Trigonal Li2CaAg2Sb2 from first principles

Li2CaAg2Sb2 was derived from Li2CaAg2As2 (R-3m; itself a constructed crystal) by replacing As by Sb.

Method
Structure relaxed by r2SCAN in the program VASP. Relaxed separately: PBEsol (VASP) and the machine-learned potential PET-OMAD-S.

Computing times, on virtual CPUs of a shared AMD EPYC server
Method | k-points | One run
r2SCAN (VASP) | 10×10×10 | 4.9 min on 2 CPUs
PBEsol (VASP) | 10×10×10 | 2 min on 2 CPUs
HSE06 (VASP) | 8×8×8 | 36 min on 16 CPUs
PET-OMAD-S | n/a | under 1 s on 1 CPU
One run is the wall time to compute the 7-atom cell from scratch, at fixed geometry with those k-points, plus any analysis of its bands, orbitals and charges, which differs between methods. HSE06 (VASP) takes its exact exchange from every second k-point along each axis.

The density of states is a broadened average over interpolated bands, and can be 20% or more from the value at the Fermi level itself.

Structure
The crystal is trigonal (R-3m). Its primitive cell in POSCAR format:
Li2CaAg2Sb2
1.0
0 0 4.674
0 -4.0478 2.337
8.1192 1.3493 -2.337
Li Ca Sb Ag
2 1 2 2
Direct
0.1382 0.1382 0.4145
0.8618 0.8618 0.5855
0 0 0
0.2539 0.2539 0.7616
0.7461 0.7461 0.2384
0.4347 0.4347 0.304
0.5653 0.5653 0.696

Properties
Method | Formation energy (eV/atom) | Volume per atom (Å³) | Bulk modulus (GPa) | Density of states at E_F (states/eV per atom)
r2SCAN | −0.645 | 21.94 | n/a | 0.11
PBEsol | −0.570 | 21.04 | n/a | 0.15
PET-OMAD-S | −0.568 | 21.05 | 47 | n/a

It has no band gap in r2SCAN, and the states at the Fermi level are mainly Sb p and Ag p. It has none in HSE06 either.

Stability
At 0 K, PET-OMAD-S finds no imaginary vibration in a supercell of 56 atoms.